Relaxed structures: Pm-3m Ti3AlN(100) on Pm-3m Ti3AlC(100)

1 cell of Ti3AlN(100) on 1 of Ti3AlC(100), with [001] along [010]; the film is strained by +1.3% and +1.3% in the plane and −1.2% along its normal. The learned potential PET-MAD placed the film on the substrate, for up to three pairs of terminations. DFT then relaxed up to 6 Å on each side of the interface, with the rest of the substrate held and the rest of the film rigid, and the same atoms of each slab alone.

The interface (6 Al, 3 C, 3 N and 18 Ti atoms), relaxed in r2SCAN+rVV10:
30
Lattice="4.163 0 0 0 4.163 0 0 0 35.84" pbc="T T F"
Ti 2.081 2.083 6.636
Al 0.003 0.002 6.719
Ti 0 2.081 8.659
C 2.082 2.081 8.65
Ti 2.085 4.162 8.661
Al 0.001 0.003 10.733
Ti 2.084 2.082 10.726
Ti 2.083 0.001 12.804
Ti 0.001 2.083 12.79
C 2.083 2.083 12.81
Al 0.001 0.001 14.886
Ti 2.082 2.083 14.89
C 2.081 2.082 16.943
Ti 2.081 0.001 17
Ti 0 2.082 17.129
Ti 2.081 2.082 19.083
Ti 4.162 0.001 19.188
N 4.162 2.082 19.201
Al 2.08 0 21.217
Ti 4.162 2.082 21.23
Ti 4.162 0 23.228
Ti 2.08 2.081 23.249
N 4.161 2.082 23.261
Al 2.079 0 25.26
Ti 0 2.081 25.278
Ti 2.075 2.078 27.282
N 4.158 2.08 27.305
Ti 4.162 4.162 27.28
Al 2.08 4.162 29.206
Ti 4.16 2.078 29.281

The strained slab of Pm-3m Ti3AlN(100) alone (3 Al, 3 N and 9 Ti atoms), relaxed in r2SCAN+rVV10:
15
Lattice="4.163 0 0 0 4.163 0 0 0 24" pbc="T T F"
N 0 2.077 6.906
Ti 2.081 2.079 7.229
Ti 4.162 4.159 7.228
Al 2.08 4.16 9.047
Ti 4.162 2.078 9.064
Ti 2.08 2.078 11.069
N 4.161 2.08 11.072
Ti 0 4.161 11.07
Ti 0 2.078 13.099
Al 2.08 4.16 13.08
Ti 2.076 2.075 15.102
N 4.159 2.078 15.126
Ti 4.162 4.159 15.101
Al 2.08 4.159 17.027
Ti 4.16 2.075 17.101

The interface (6 Al, 3 C, 3 N and 18 Ti atoms), relaxed in r2SCAN+rVV10:
30
Lattice="4.163 0 0 0 4.163 0 0 0 35.84" pbc="T T F"
Ti 2.081 2.083 6.626
Al 0.003 0.002 6.709
Ti 0 2.081 8.649
C 2.082 2.081 8.64
Ti 2.085 4.162 8.651
Al 0.001 0.003 10.723
Ti 2.084 2.082 10.716
Ti 2.083 0.002 12.798
Ti 0.001 2.083 12.798
C 2.082 2.083 12.802
Al 0 0.002 14.88
Ti 2.082 2.084 14.883
Ti 2.081 0.003 16.965
C 2.08 2.084 16.964
Ti 4.162 2.084 16.965
Al 4.162 0.003 19.004
Ti 2.081 2.084 19.044
Ti 2.08 0.004 21.057
N 2.079 2.086 21.068
Ti 4.161 2.085 21.058
Al 4.16 0.005 23.078
Ti 2.079 2.085 23.081
Ti 2.08 0.007 25.087
N 2.079 2.088 25.093
Ti 4.159 2.084 25.087
Al 4.162 0.007 27.119
Ti 2.078 2.089 27.111
Ti 2.078 0.004 28.946
Ti 4.159 2.088 28.948
N 2.081 2.085 29.276

The strained slab of Pm-3m Ti3AlN(100) alone (3 Al, 3 N and 9 Ti atoms), relaxed in r2SCAN+rVV10:
15
Lattice="4.163 0 0 0 4.163 0 0 0 24" pbc="T T F"
Al 4.155 0.001 6.924
Ti 2.073 2.081 6.878
Ti 2.074 0.003 8.921
N 2.075 2.084 8.855
Ti 4.156 2.083 8.921
Al 4.156 0.003 10.9
Ti 2.074 2.084 10.89
Ti 2.076 0.005 12.914
N 2.075 2.087 12.92
Ti 4.154 2.083 12.914
Al 4.157 0.006 14.946
Ti 2.074 2.088 14.938
Ti 2.074 0.002 16.773
Ti 4.155 2.087 16.775
N 2.077 2.084 17.103

The interface (6 Al, 3 C, 3 N and 18 Ti atoms), relaxed in r2SCAN+rVV10:
30
Lattice="4.163 0 0 0 4.163 0 0 0 35.84" pbc="T T F"
C 2.081 2.08 6.65
Ti 4.162 2.081 6.937
Ti 2.08 4.161 6.937
Al 4.162 0.001 8.836
Ti 2.08 2.081 8.867
C 2.078 2.08 10.922
Ti 4.159 2.078 10.932
Ti 2.083 4.162 10.934
Ti 2.081 2.078 13.014
Al 4.162 4.16 13.009
C 2.08 2.078 15.091
Ti 4.161 2.078 15.112
Ti 2.08 4.16 15.112
Al 4.162 4.159 17.134
Ti 2.08 2.078 17.171
N 2.08 2.078 19.19
Ti 4.162 2.076 19.188
Ti 2.081 4.159 19.189
Ti 2.081 2.076 21.203
Al 4.162 4.158 21.19
N 2.08 2.076 23.234
Ti 4.162 2.075 23.178
Ti 2.081 4.157 23.178
Ti 2.082 2.075 25.244
Al 4.161 4.157 25.225
Ti 4.157 2.072 27.247
Ti 2.081 4.156 27.245
N 2.077 2.075 27.27
Ti 2.079 2.072 29.246
Al 4.162 4.156 29.172
